Relaxed structures: amorphous SiO2/HfO2 with an oxide layer of 50% Ca and 50% Li

Each slab has the added oxide between SiO2 below and HfO2 above. Learned potentials melted, quenched and relaxed it. DFT then relaxed only its middle, for up to 12 steps.

A slab (Ca4Hf24Li4O102Si24), relaxed in r2SCAN:
158
Lattice="10.5 0 0 0 10.5 0 0 0 28" pbc="T T F"
O 4.016 4.548 5.356
O 9.2 5.596 5.427
O 5.059 8.904 5.436
O 1.372 5.433 5.475
O 3.246 7.139 5.535
O 6.581 5.103 5.562
O 7.426 7.683 5.601
O 5.934 2.507 5.719
O 7.062 10.428 5.674
O 8.515 2.015 5.823
O 2.529 9.743 5.814
Si 2.9 5.617 5.943
O 0.161 3.307 5.995
Si 5.436 4.038 6.027
Si 7.759 6.128 6.01
O 0.315 0.647 6.125
Si 0.003 4.905 6.149
Si 3.629 8.592 6.107
Si 6.535 8.962 6.102
Si 7.073 1.446 6.253
Si 9.963 1.967 6.525
Si 1.467 10.311 6.898
O 5.168 4.098 7.642
O 2.956 5.472 7.568
O 7.894 6.068 7.621
O 0.84 8.974 7.617
O 10.377 5.223 7.747
O 3.792 8.636 7.743
O 6.391 8.9 7.741
O 7.075 1.338 7.872
O 2.117 0.875 7.972
O 9.82 1.981 8.145
O 5.305 6.587 8.102
Si 4.356 5.309 8.366
O 4.625 1.343 8.451
Si 5.158 8.145 8.484
Si 9.157 5.873 8.6
Si 0.019 8.732 8.997
Si 3.215 1.195 9.092
O 9.68 7.334 9.093
O 9.564 10.009 9.142
Si 6.407 1.533 9.357
Si 9.413 1.091 9.454
O 6.457 3.151 9.83
O 8.713 4.941 9.86
O 7.945 1.264 10.029
O 4.18 5.114 9.951
O 4.945 8.38 10.048
O 1.093 8.737 10.179
O 5.732 0.597 10.599
O 2.857 1.438 10.57
O 10.36 1.634 10.653
Si 7.561 4.011 10.666
Li 10.37 5.274 11.299
O 6.583 5.09 11.412
Si 4.937 5.19 11.405
Si 4.45 8.221 11.593
Si 1.318 8.227 11.695
O 8.503 3.281 11.752
O 0.954 6.675 11.9
O 2.911 8.558 11.912
Si 9.987 2.533 11.96
O 4.712 6.685 12.017
Si 6.365 10.495 11.994
O 7.858 9.884 12.067
O 0.531 3.737 12.192
Li 2.132 5.197 12.339
Ca 4.016 1.918 12.419
O 4.279 4.132 12.382
O 5.342 9.27 12.438
O 0.413 9.051 12.776
O 6.108 1.165 13.082
O 9.892 1.525 13.236
Hf 9.226 10.033 13.441
Li 1.115 3.699 13.93
O 1.892 5.38 14.167
Ca 0.341 7.098 14.338
Ca 5.964 5.047 14.606
O 8.906 8.457 14.683
O 8.119 0.396 14.924
O 4.229 1.548 14.869
Li 9.147 2.067 14.942
O 7.471 3.163 15.067
O 4.249 6.562 15.072
Hf 6.374 1.433 15.166
O 3.998 4.048 15.196
Si 3.09 5.473 15.228
O 1.748 2.76 15.386
Si 3.354 2.62 15.712
O 1.724 8.005 15.704
Ca 4.143 8.661 16.11
Hf 8.156 9.16 16.487
O 6.266 10.328 16.533
O 9.659 2.514 16.743
O 6.492 5.117 16.732
O 2.356 5.255 16.698
O 9.839 4.995 16.792
O 9.933 10.314 16.796
O 6.175 2.348 17.039
O 2.618 10.14 16.958
Hf 0.883 3.631 17.112
Hf 7.875 3.663 17.145
O 6.9 7.797 17.227
Hf 0.936 8.939 17.22
O 3.331 2.488 17.32
O 9.563 7.849 17.307
O 4.309 7.403 17.954
Hf 6.108 6.308 18.257
Hf 2.709 0.913 18.423
Hf 6.387 0.87 18.383
Hf 9.742 1.112 18.364
Hf 9.923 6.238 18.386
O 0.993 2.203 18.487
Hf 2.883 6.17 18.458
O 1.234 7.413 18.532
O 8.035 2.28 18.676
O 8.046 10.192 18.702
O 1.01 4.878 18.849
O 8.053 5.218 18.796
O 4.562 0.127 18.9
O 4.52 5.026 18.927
O 0.966 10.243 18.943
O 2.782 0.949 20.536
O 6.285 0.948 20.534
O 9.781 0.948 20.539
O 2.783 6.197 20.524
O 6.285 6.198 20.524
O 9.783 6.197 20.523
O 2.783 3.668 20.723
O 6.281 3.669 20.724
O 9.782 3.67 20.725
O 2.783 8.923 20.728
O 6.282 8.921 20.727
O 9.783 8.922 20.729
Hf 1.033 4.783 21.005
Hf 4.532 4.782 21.008
Hf 8.031 4.784 21.006
Hf 1.033 10.036 21.021
Hf 4.534 10.035 21.018
Hf 8.033 10.036 21.019
Hf 2.782 2.199 22.118
Hf 6.282 2.197 22.117
Hf 9.781 2.201 22.119
Hf 2.782 7.444 22.11
Hf 6.282 7.444 22.11
Hf 9.782 7.443 22.11
O 1.034 0.903 22.495
O 4.537 0.901 22.492
O 8.03 0.902 22.495
O 1.033 3.345 22.535
O 4.531 3.343 22.538
O 8.03 3.345 22.536
O 1.032 6.148 22.48
O 4.534 6.148 22.481
O 8.035 6.149 22.48
O 1.033 8.589 22.539
O 4.531 8.589 22.54
O 8.03 8.589 22.539

A slab (Ca4Hf24Li4O102Si24), relaxed in r2SCAN:
158
Lattice="10.5 0 0 0 10.5 0 0 0 28" pbc="T T F"
O 6.726 3.791 5.181
O 4.233 2.712 5.251
O 1.91 1.123 5.641
O 9.252 4.657 5.678
O 4.84 5.424 5.845
Si 5.255 3.833 5.867
O 0.233 6.815 5.994
O 0.331 9.541 6.016
Si 3.357 1.663 6.168
Si 7.985 3.82 6.209
O 4.16 0.255 6.395
O 8.288 2.269 6.528
O 8.543 8.26 6.47
Si 10.364 5.351 6.633
Si 10.164 8.204 6.63
Si 1.011 0.326 6.742
O 1.026 4.237 6.776
O 6.202 9.382 6.869
O 4.175 7.852 7.001
Si 4.406 6.244 7.211
Si 4.647 9.438 7.248
O 10.489 1.35 7.448
O 2.946 2.609 7.449
O 5.408 3.419 7.463
Si 7.622 9.087 7.523
O 7.623 4.59 7.599
O 3.037 5.492 7.602
Si 8.918 1.454 7.766
Si 2.288 4.052 7.777
O 8.337 10.475 7.86
O 1.908 10.267 7.966
O 9.9 5.67 8.165
O 10.433 8.205 8.244
O 5.475 5.844 8.419
Si 6.268 4.406 8.453
O 4.267 9.809 8.79
O 7.386 8.302 8.908
O 8.599 2.178 9.164
Si 10.288 6.881 9.171
O 1.927 4.064 9.335
Si 2.824 10.361 9.28
O 6.558 3.747 9.91
O 1.183 6.556 9.891
O 2.769 1.332 10.005
Li 4.753 6.898 10.06
O 9.103 7.053 10.309
Si 7.788 2.712 10.455
Si 1.999 5.235 10.512
Si 7.623 7.84 10.46
O 2.419 9.603 10.692
O 3.523 5.663 10.855
O 6.445 6.887 10.97
O 7.103 1.405 11.155
O 7.702 9.235 11.33
Si 2.329 0.602 11.427
O 8.75 3.496 11.445
Li 9.629 5.353 11.47
Li 0.219 3.015 11.599
O 1.067 4.644 11.662
O 0.762 0.916 11.762
Si 7.371 0.109 12.131
Ca 5.286 5.319 12.22
O 3.403 1.013 12.562
O 8.775 0.486 12.954
O 5.974 10.494 12.99
O 9.519 5.891 13.125
Si 10.383 0.837 13.197
Li 0.942 5.274 13.387
Si 4.447 0.201 13.634
O 0.022 2.346 13.713
Ca 8.555 3.489 13.772
O 3.585 9.359 13.879
O 6.438 4.369 14.036
O 0.729 10.355 14.155
O 2.694 4.579 14.277
O 4.823 6.295 14.524
Si 9.184 6.29 14.627
O 7.538 6.648 14.739
O 2.321 7.151 14.823
Ca 2.144 2.491 14.925
O 4.447 1.106 14.954
Si 6.314 5.641 15.004
Si 3.25 5.862 15.022
Hf 1.976 9.056 15.103
O 9.982 7.546 15.248
O 9.521 4.771 15.285
O 6.107 5.503 16.634
O 3.464 5.66 16.638
O 3.267 9.618 16.56
O 0.748 2.403 16.851
O 8.719 2.432 16.911
O 3.369 2.594 16.865
Ca 4.756 7.825 16.895
O 0.801 9.448 16.862
O 5.965 9.701 16.91
O 5.906 2.501 17.023
O 8.768 9.566 17
Hf 4.684 0.758 17.08
O 0.711 5.953 17.123
O 8.705 6.079 17.159
Hf 9.826 4.292 17.277
Hf 9.862 7.765 17.316
Hf 9.832 0.761 17.375
Hf 4.651 4.087 17.418
O 3.139 7.713 18.441
Hf 2.015 2.477 18.473
Hf 7.311 2.466 18.498
Hf 2.066 6 18.516
Hf 2.114 9.444 18.47
Hf 7.251 9.514 18.466
O 3.201 0.706 18.567
Hf 7.29 6.061 18.552
O 8.386 4.215 18.727
O 8.443 0.766 18.82
O 3.183 4.247 18.79
O 5.938 7.654 18.833
O 8.421 7.821 18.811
O 0.657 0.729 18.917
O 5.893 0.771 18.93
O 0.641 4.124 18.929
O 5.885 4.294 18.976
O 0.666 7.805 18.956
O 1.801 2.491 20.609
O 7.051 2.494 20.609
O 1.799 5.982 20.611
O 7.05 5.984 20.611
O 1.797 9.482 20.607
O 7.047 9.487 20.605
O 4.524 2.484 20.809
O 9.772 2.485 20.803
O 4.521 5.982 20.81
O 9.771 5.984 20.807
O 4.519 9.48 20.803
O 9.77 9.486 20.797
Hf 0.385 0.735 21.089
Hf 5.633 0.732 21.091
Hf 0.388 4.235 21.093
Hf 5.638 4.234 21.097
Hf 0.384 7.734 21.09
Hf 5.633 7.732 21.093
Hf 3.049 2.481 22.196
Hf 8.299 2.483 22.193
Hf 3.047 5.979 22.198
Hf 8.299 5.984 22.196
Hf 3.046 9.478 22.194
Hf 8.298 9.484 22.189
O 1.751 0.736 22.563
O 4.191 0.726 22.616
O 7.002 0.738 22.562
O 9.443 0.732 22.614
O 1.754 4.234 22.571
O 4.197 4.23 22.623
O 7.005 4.237 22.572
O 9.447 4.233 22.616
O 1.75 7.731 22.566
O 4.192 7.731 22.621
O 7.003 7.739 22.564
O 9.444 7.737 22.615

A slab (Ca4Hf24Li4O102Si24), relaxed in r2SCAN:
158
Lattice="10.5 0 0 0 10.5 0 0 0 28" pbc="T T F"
O 2.177 1.953 5.002
O 4.917 3.121 5.264
O 10.025 1.533 5.42
O 7.594 2.522 5.516
O 1.139 9.95 5.521
O 7.888 10.375 5.649
Si 1.027 1.058 5.78
Si 3.613 2.255 5.774
O 4.228 0.771 5.948
O 7.317 7.693 6.046
Si 8.544 1.323 6.064
Si 6.32 3.353 6.101
O 6.665 4.953 6.108
O 0.892 7.412 6.26
O 9.104 5.886 6.381
O 3.289 8.769 6.399
O 0.946 4.78 6.602
Si 1.653 8.799 6.569
Si 7.343 9.203 6.649
Si 7.544 6.204 6.688
Si 0.102 6.146 6.91
Si 4.272 9.977 6.918
O 5.803 9.532 7.04
O 3.107 3.1 7.075
O 1.308 1.248 7.385
O 6.145 2.661 7.579
Si 2.081 4.221 7.61
O 8.712 1.345 7.709
O 8.376 9.32 7.929
O 3.034 5.487 7.965
O 1.35 9.315 8.11
O 3.615 0.023 8.303
O 7.179 6.339 8.267
Si 2.012 0.276 8.497
O 10.498 6.438 8.49
Si 8.544 0.18 8.833
O 5.245 4.56 8.867
O 1.445 3.753 9.034
Si 5.896 3.131 9.103
Si 4.03 5.525 9.214
O 4.747 6.962 9.354
Si 6.37 6.96 9.546
O 9.862 10.348 9.699
O 7.317 0.421 9.86
O 4.919 2.228 10.015
O 7.205 3.349 10.011
O 9.153 4.893 10.024
O 1.774 0.578 10.052
Si 10.055 6.27 10.053
O 6.599 8.45 10.114
Si 1.743 4.439 10.487
O 3.297 4.927 10.523
Si 7.78 4.641 10.799
O 0.912 5.761 10.792
O 6.772 5.956 10.766
O 9.307 7.391 10.865
Si 6.67 9.854 10.923
Si 0.501 10.354 10.856
O 5.179 10.487 11.281
Si 4.978 1.623 11.514
O 1.317 9.029 11.462
Li 3.189 10.175 11.484
O 1.422 3.271 11.579
Li 9.966 2.446 11.956
O 10.465 0.699 12.054
O 3.455 1.617 12.1
O 7.376 9.641 12.328
O 7.966 4.444 12.365
O 6.003 2.171 12.609
Ca 7.869 7.389 12.576
Si 2.474 2.768 12.742
Si 1.735 8.572 13.017
O 3.33 3.995 13.248
O 1.748 7.016 13.346
O 3.041 9.535 13.387
O 8.902 2.25 13.585
Ca 9.142 10.403 13.714
O 1.593 2.066 13.905
Hf 7.24 3.258 13.892
O 4.223 6.489 14.117
O 0.696 9.228 14.092
O 0.64 4.737 14.272
O 8.842 8.195 14.41
Ca 5.391 10.119 14.412
Hf 2.586 5.399 14.5
O 6.612 5.292 14.561
O 6.282 7.993 14.716
Hf 1.878 0.215 14.889
Hf 10.318 3.053 14.938
Si 5.584 6.552 14.878
Ca 10.497 6.923 15.04
O 6.299 2.37 15.547
O 8.496 3.821 15.541
O 7.65 10.463 15.527
O 3.663 0.793 15.562
O 0.059 0.975 15.553
Li 4.399 2.576 15.898
O 3.126 4.047 15.988
Hf 7.929 8.552 16.146
O 1.931 6.526 16.259
O 5.534 6.273 16.496
O 8.632 6.55 16.456
Hf 7.417 5.135 16.582
O 0.341 3.413 16.745
O 1.829 9.863 16.806
O 5.521 9.99 16.806
Hf 6.838 1.093 17.026
O 9.584 9.123 17.313
Hf 3.724 0.042 17.547
Hf 0.022 0.36 17.492
Hf 1.999 3.85 17.549
O 8.76 1.44 17.822
O 1.939 1.728 17.898
O 5.06 1.735 17.859
O 7.039 8.209 18.05
Hf 2.131 7.002 18.143
O 3.723 8.392 18.193
Hf 5.434 7.2 18.319
O 0.824 5.362 18.469
O 6.827 5.47 18.49
O 3.558 5.685 18.461
Li 8.681 8.088 19
O 7.084 3.097 19.372
O 3.491 3.199 19.362
O 0.08 3.023 19.527
O 0.141 0.466 19.592
O 3.578 0.533 19.626
O 6.993 0.632 19.646
Hf 5.335 2.135 19.866
Hf 8.771 2.091 19.855
Hf 1.823 2.087 19.956
O 5.327 6.538 20.248
O 1.825 6.539 20.254
O 8.839 6.534 20.253
Hf 0.097 5.001 20.452
Hf 3.596 5.004 20.451
Hf 7.101 5.002 20.45
O 1.845 4.016 20.949
O 5.347 4.018 20.948
O 1.83 9.109 20.93
O 5.335 9.11 20.919
O 8.83 9.105 20.933
O 8.845 4.011 20.958
Hf 0.075 10.208 21.478
Hf 3.577 10.21 21.468
Hf 7.078 10.209 21.479
O 1.835 1.046 21.633
O 5.334 1.045 21.635
O 8.836 1.042 21.651
Hf 1.832 7.441 22.059
Hf 5.333 7.446 22.054
Hf 8.836 7.438 22.061
O 0.087 6.187 22.198
O 3.586 6.191 22.191
O 7.086 6.193 22.189
O 0.082 8.627 22.779
O 3.588 8.632 22.771
O 7.076 8.63 22.779

A slab (Ca4Hf24Li4O102Si24), relaxed in r2SCAN:
158
Lattice="10.5 0 0 0 10.5 0 0 0 28" pbc="T T F"
O 7.251 0.693 5.437
O 4.544 0.043 5.521
O 0.292 7.362 5.468
O 1.915 9.595 5.593
O 9.718 9.804 5.553
O 3.735 7.748 5.662
O 5.562 2.706 5.911
O 0.119 4.393 5.886
Si 0.486 8.895 6.038
Si 3.477 9.357 6.043
Si 5.759 1.071 6.074
Si 8.717 0.44 6.169
O 9.642 1.796 6.168
O 4.323 5.068 6.168
Si 0.344 5.976 6.365
Si 3.5 6.407 6.624
Si 5.507 4.121 6.783
O 1.92 6.02 6.842
Si 10.071 3.192 6.88
O 6.832 5.11 6.915
O 9.479 6.137 7.294
O 8.721 3.647 7.645
O 8.28 10.356 7.641
O 5.866 0.78 7.671
O 0.529 8.757 7.672
O 3.595 9.379 7.672
Si 8.234 5.179 7.782
O 0.654 3.058 8.096
O 4.152 6.838 8.051
O 6.113 8.684 8.057
O 5.189 3.599 8.291
Si 6.819 10.139 8.324
Si 4.563 8.34 8.476
O 0.574 0.648 8.668
Si 0.458 9.596 9.044
O 7.514 5.721 9.077
Si 1.212 2.103 9.303
O 2.855 2.516 9.261
Si 4.378 3.021 9.581
Li 2.341 7.102 9.624
O 1.779 9.079 9.895
O 6.947 10.361 9.897
O 9.691 9.162 9.974
O 5.197 1.769 10.131
O 4.484 8.335 10.098
O 9.502 5.723 10.568
Si 7.91 6.127 10.555
O 7.675 7.718 10.721
O 0.727 2.283 10.803
O 4.53 4.164 10.772
Si 6.122 0.767 10.952
O 1.338 7.081 11.284
Si 8.853 8.705 11.331
O 6.962 5.234 11.509
Si 1.638 8.754 11.531
Si 4.604 8.818 11.686
O 7.194 1.516 11.845
Si 10.474 6.255 11.766
O 5.099 10.347 11.793
Si 5.549 4.591 11.992
Li 1.393 3.566 12.103
O 3.095 8.697 12.209
O 9.574 7.506 12.29
O 0.664 9.688 12.289
O 8.452 9.766 12.42
Ca 10.018 1.12 12.531
O 0.394 5.063 12.691
O 5.535 8.025 12.708
O 5.909 3.368 13
O 4.812 5.632 12.958
Si 7.197 2.342 13.257
O 8.645 2.968 13.3
O 2.412 3.664 13.707
Si 5.346 6.901 13.912
Ca 2.101 5.899 14.161
Ca 8.841 8.282 14.305
O 0.661 1.758 14.535
O 6.734 1.509 14.551
Li 4.899 3.01 14.649
Ca 9.533 4.482 14.63
O 6.812 6.847 14.617
Li 5.105 0.4 14.651
Si 2.145 2.438 14.69
O 3.53 1.556 14.785
O 0.018 6.709 14.813
O 3.987 7.081 14.767
O 2.016 2.911 16.299
O 8.914 2.852 16.356
O 8.916 0.311 16.457
O 5.366 2.836 16.501
O 1.967 5.561 16.473
O 8.825 8.069 16.502
O 5.372 0.309 16.55
O 8.833 5.515 16.569
O 5.389 5.567 16.643
O 1.925 8.061 16.573
O 5.453 8.095 16.639
O 1.896 0.409 16.724
Hf 7.157 1.634 16.729
Hf 0.1 1.544 16.762
Hf 0.179 6.911 16.808
Hf 7.093 6.856 16.905
Hf 3.709 6.966 16.895
Hf 3.697 1.567 16.961
O 0.212 3.074 18.126
Hf 5.398 4.206 18.084
Hf 8.908 4.185 18.068
Hf 1.924 4.279 18.051
Hf 1.886 9.448 18.101
Hf 5.441 9.473 18.116
Hf 8.879 9.485 18.07
O 7.177 3.066 18.211
O 3.601 3.089 18.318
O 0.11 8.382 18.285
O 7.165 0.394 18.448
O 7.184 8.32 18.392
O 3.664 8.373 18.369
O 0.058 0.4 18.508
O 0.182 5.597 18.483
O 3.615 5.628 18.529
O 7.153 5.585 18.545
O 3.709 0.353 18.577
O 1.902 4.475 20.205
O 5.401 4.473 20.203
O 8.899 4.475 20.206
O 1.903 9.726 20.202
O 5.4 9.722 20.204
O 8.899 9.725 20.201
O 5.4 1.749 20.398
O 1.902 1.752 20.398
O 8.9 1.751 20.397
O 1.9 7 20.396
O 5.4 6.997 20.398
O 8.9 7 20.397
Hf 0.15 0.637 20.685
Hf 3.65 0.634 20.689
Hf 7.15 0.634 20.688
Hf 0.149 5.886 20.689
Hf 3.649 5.884 20.686
Hf 7.149 5.884 20.689
Hf 1.902 3.22 21.789
Hf 5.401 3.219 21.787
Hf 8.901 3.22 21.789
Hf 1.901 8.47 21.785
Hf 5.401 8.468 21.787
Hf 8.901 8.47 21.785
O 0.15 2.072 22.213
O 3.651 2.07 22.216
O 7.151 2.07 22.214
O 0.15 4.513 22.162
O 3.651 4.511 22.16
O 7.148 4.511 22.161
O 0.15 7.323 22.213
O 3.649 7.32 22.211
O 7.15 7.32 22.214
O 0.149 9.763 22.155
O 3.65 9.761 22.161
O 7.151 9.761 22.16

A slab (Ca4Hf24Li4O102Si24), relaxed in r2SCAN:
158
Lattice="10.5 0 0 0 10.5 0 0 0 28" pbc="T T F"
O 6.674 5.241 5.266
O 9.338 4.465 5.407
O 5.724 2.921 5.51
O 8.583 6.984 5.495
O 5.652 0.36 5.639
O 3.814 4.537 5.721
O 0.122 8.522 5.738
O 7.84 9.416 5.734
O 0.932 2.723 5.782
Si 8.158 5.497 5.896
O 5.369 8.294 5.886
O 1.144 0.239 5.98
Si 5.435 4.437 5.965
O 3.397 1.702 6.073
O 3.029 6.829 6.102
Si 9.041 8.372 6.152
Si 5.002 1.686 6.256
Si 6.322 9.556 6.3
Si 0.051 3.935 6.36
Si 1.845 1.586 6.483
O 1.177 5.092 6.583
O 2.973 9.179 6.627
Si 1.333 9.261 6.584
Si 2.759 5.348 6.684
Si 4.019 7.942 6.718
O 5.596 4.886 7.527
O 8.157 5.403 7.523
O 5.412 1.902 7.801
O 9.838 3.473 7.755
O 8.956 8.503 7.774
O 6.14 9.698 7.918
O 1.737 1.59 8.103
O 0.969 8.95 8.141
O 4.577 7.365 8.154
O 3.217 5.222 8.266
Si 8.679 4.283 8.573
Si 4.744 5.787 8.58
O 9.903 0.354 8.836
Si 9.995 9.21 8.786
O 7.448 3.324 9.032
Si 6.183 2.34 9.18
Si 0.846 1.088 9.364
Si 5.848 10.118 9.464
O 4.286 0.036 9.585
Li 7.788 7.699 9.685
O 6.718 0.947 9.795
O 9.361 4.944 9.848
O 4.928 5.602 10.136
O 9.644 8.398 10.134
O 1.694 10.429 10.137
O 5.16 3.024 10.234
O 0.88 2.375 10.37
O 6.424 8.933 10.431
Si 3.185 0.034 10.808
Si 4.551 4.276 11.051
O 2.952 4.021 11.253
O 7.442 5.665 11.32
Si 8.983 5.124 11.432
Si 1.982 2.72 11.546
O 3.042 1.468 11.657
Si 9.735 8.004 11.78
O 3.694 9.437 11.792
O 9.889 6.38 11.883
Si 6.616 8.782 12.13
O 8.228 8.425 12.233
O 9.187 3.773 12.261
O 5.237 4.727 12.442
O 5.789 7.384 12.439
O 0.489 8.641 12.463
Si 6.446 5.892 12.633
Ca 2.655 7.753 12.669
O 9.665 1.12 12.791
O 1.117 3.006 12.894
O 6.302 10.033 13.019
Si 9.944 2.611 13.206
Li 0.499 10.36 13.378
Li 8.464 10.373 13.742
Ca 4.256 0.303 13.875
O 7.175 5.589 13.966
O 2.322 9.527 14.164
O 1.574 6.563 14.271
O 4.416 2.395 14.761
O 9.738 2.968 14.759
Ca 6.417 3.758 14.889
O 9.755 9.408 14.891
Ca 1.325 4.421 14.98
Hf 1.001 8.3 15.042
O 7.94 0.897 16.485
O 7.907 4.305 16.622
O 2.256 8.471 16.595
O 5.192 0.578 16.672
Hf 4.07 2.485 16.704
O 5.225 4.218 16.686
O 10.408 7.619 16.732
O 7.884 7.738 16.691
O 10.4 0.795 16.793
O 10.437 4.53 16.752
Hf 9.22 2.532 16.934
O 2.421 3.639 16.883
O 4.96 7.942 16.88
Hf 9.066 9.576 16.855
Hf 8.992 6.063 17.147
O 2.726 0.945 17.155
Li 4.101 6.145 17.315
Hf 3.85 9.589 17.331
Hf 6.581 0.811 18.195
O 2.385 6.121 18.16
Hf 6.43 7.775 18.225
Hf 1.16 0.63 18.323
Hf 6.471 4.31 18.274
Hf 1.249 4.493 18.288
Hf 1.295 7.789 18.308
O 7.629 9.59 18.346
O 7.776 2.533 18.419
O 5.135 2.492 18.642
O 0.151 2.567 18.636
O 7.679 6.014 18.581
O 10.351 9.49 18.622
O 5.237 6.006 18.781
O 10.362 6.083 18.779
O 2.437 9.486 18.818
O 5.189 9.59 18.831
O 1.078 0.791 20.409
O 6.327 0.782 20.405
O 1.072 4.3 20.406
O 6.321 4.286 20.4
O 1.08 7.805 20.417
O 6.328 7.781 20.408
O 3.797 0.789 20.602
O 9.047 0.79 20.605
O 3.791 4.289 20.593
O 9.044 4.295 20.6
O 3.798 7.792 20.605
O 9.05 7.794 20.612
Hf 4.908 2.54 20.882
Hf 10.157 2.544 20.886
Hf 4.912 6.038 20.883
Hf 10.162 6.044 20.896
Hf 4.913 9.539 20.888
Hf 10.166 9.544 20.9
Hf 2.324 0.793 21.994
Hf 7.573 0.787 21.993
Hf 2.324 4.292 21.989
Hf 7.569 4.288 21.988
Hf 2.329 7.794 22
Hf 7.575 7.786 21.996
O 3.467 2.543 22.412
O 6.272 2.539 22.359
O 8.714 2.54 22.411
O 1.023 2.551 22.36
O 1.031 6.048 22.37
O 3.474 6.038 22.411
O 6.276 6.031 22.362
O 8.719 6.037 22.421
O 3.473 9.544 22.417
O 6.278 9.535 22.366
O 8.719 9.54 22.423
O 1.029 9.552 22.381

A slab (Ca4Hf24Li4O102Si24), relaxed in r2SCAN:
158
Lattice="10.5 0 0 0 10.5 0 0 0 28" pbc="T T F"
O 9.456 5.36 5.295
O 6.75 5.894 5.317
O 4.896 7.964 5.291
O 4.37 0.25 5.592
O 0.571 7.324 5.592
O 1.628 4.806 5.678
O 4.18 5.397 5.749
O 2.514 9.02 5.693
Si 5.356 6.507 5.91
O 3.513 2.834 6.036
Si 0.357 5.767 6.031
Si 4.083 9.208 6.015
O 0.042 10.028 6.045
O 6.089 2.103 6.058
Si 8.049 5.33 6.122
Si 1.043 8.726 6.252
Si 4.574 1.642 6.409
Si 3.06 4.377 6.35
O 7.927 3.803 6.63
O 8.487 1.21 6.827
Si 7.349 2.369 7.039
Si 9.803 0.37 7.249
O 8.207 6.273 7.442
O 5.62 6.753 7.493
O 4.476 9.098 7.596
O 0.142 5.611 7.651
O 1.114 8.47 7.844
O 4.504 1.344 8.014
O 0.369 1.413 7.954
O 2.906 4.525 7.973
Si 4.758 7.742 8.43
O 9.441 9.755 8.378
O 6.78 2.412 8.575
Si 9.351 6.058 8.556
O 3.315 7.041 8.597
Si 0.017 8.71 9.002
Si 5.662 1.441 9.238
Si 3.106 5.535 9.253
O 9.688 7.371 9.387
O 8.847 4.916 9.541
Si 0.49 1.563 9.58
O 5.487 8.09 9.788
O 0.305 3.135 9.9
O 6.898 0.6 10.008
O 1.964 1.057 9.998
O 4.415 5.15 10.147
O 9.678 0.899 10.349
O 1.911 5.505 10.387
O 0.606 9.176 10.444
O 4.626 1.685 10.466
Si 9.548 3.902 10.555
Si 3.278 0.808 10.94
Si 8.157 1.264 10.869
O 3.715 9.715 10.915
O 8.36 2.918 11.033
Si 4.843 8.56 11.208
Si 4.915 5.68 11.628
O 10.228 4.81 11.72
Si 1.12 5.677 11.798
O 6.46 5.702 11.835
O 4.189 7.176 11.871
O 0.648 7.176 12.001
Si 0.149 8.732 11.976
O 6.053 9.006 12.093
O 9.033 8.734 12.164
O 7.806 0.926 12.389
O 3.034 1.357 12.396
Ca 8.282 6.545 12.613
O 4.268 4.669 12.809
O 1.777 5.195 13.241
O 0.846 9.498 13.235
Ca 4.897 2.185 13.348
Hf 7.483 9.558 13.403
Li 2.151 0.301 13.548
O 8.671 4.712 13.879
Ca 8.655 2.33 14.01
Si 3.194 4.875 14.05
O 5.794 0.062 14.188
Li 5.259 7.511 14.208
O 7.172 7.869 14.388
O 10.026 7.253 14.504
O 8.985 10.372 14.56
O 3.158 3.443 14.819
O 3.378 0.669 14.948
O 6.622 2.805 14.992
O 3.674 6.085 15.036
Li 7.235 4.673 15.054
Hf 10.001 5.343 15.144
Hf 10.344 9.05 15.144
Si 4.639 10.185 15.229
O 10.247 3.244 15.448
O 4.27 8.631 15.488
Li 7.766 7.756 16.267
Hf 3.058 2.147 16.437
O 8.521 5.798 16.35
O 1.256 5.919 16.388
O 1.468 8.741 16.445
O 5.163 0.397 16.633
O 1.278 0.858 16.578
Hf 2.859 7.321 16.565
O 8.453 1.324 16.898
Hf 6.51 2.175 16.862
O 9.329 9.009 16.939
Hf 10.32 2.239 17.132
O 4.651 2.943 17.218
O 1.77 3.24 17.485
O 7.115 3.785 17.759
O 6.763 8.93 17.912
O 3.366 8.746 18.106
Hf 1.657 10.092 18.125
Ca 5.088 4.9 18.162
Hf 1.217 5.046 18.212
Hf 8.364 10.197 18.165
O 9.957 3.802 18.287
Hf 8.391 5.249 18.266
O 3.052 6.095 18.326
Hf 5.091 9.821 18.342
O 3.166 0.828 18.533
O 10.293 0.646 18.695
O 6.602 0.903 18.716
O 6.763 6.262 18.765
O 10.193 6.297 18.756
O 1.451 4.978 20.348
O 4.957 4.979 20.35
O 1.45 10.228 20.348
O 4.96 10.228 20.349
O 8.451 4.975 20.351
O 8.451 10.226 20.352
O 1.45 2.251 20.54
O 4.953 2.253 20.542
O 8.45 2.251 20.548
O 1.452 7.502 20.54
O 4.955 7.503 20.543
O 8.453 7.501 20.545
Hf 3.202 1.139 20.831
Hf 6.701 1.135 20.837
Hf 10.2 1.136 20.834
Hf 3.203 6.388 20.831
Hf 6.703 6.386 20.835
Hf 10.201 6.387 20.833
Hf 1.452 3.722 21.93
Hf 4.952 3.722 21.932
Hf 8.451 3.722 21.935
Hf 1.454 8.972 21.93
Hf 4.956 8.972 21.932
Hf 8.454 8.971 21.934
O 3.201 5.015 22.301
O 6.702 5.012 22.309
O 10.2 5.014 22.306
O 3.204 10.265 22.3
O 6.703 10.262 22.31
O 10.202 10.264 22.307
O 3.2 2.575 22.355
O 6.699 2.572 22.362
O 10.203 2.574 22.359
O 3.203 7.825 22.357
O 6.704 7.821 22.361
O 10.205 7.824 22.358
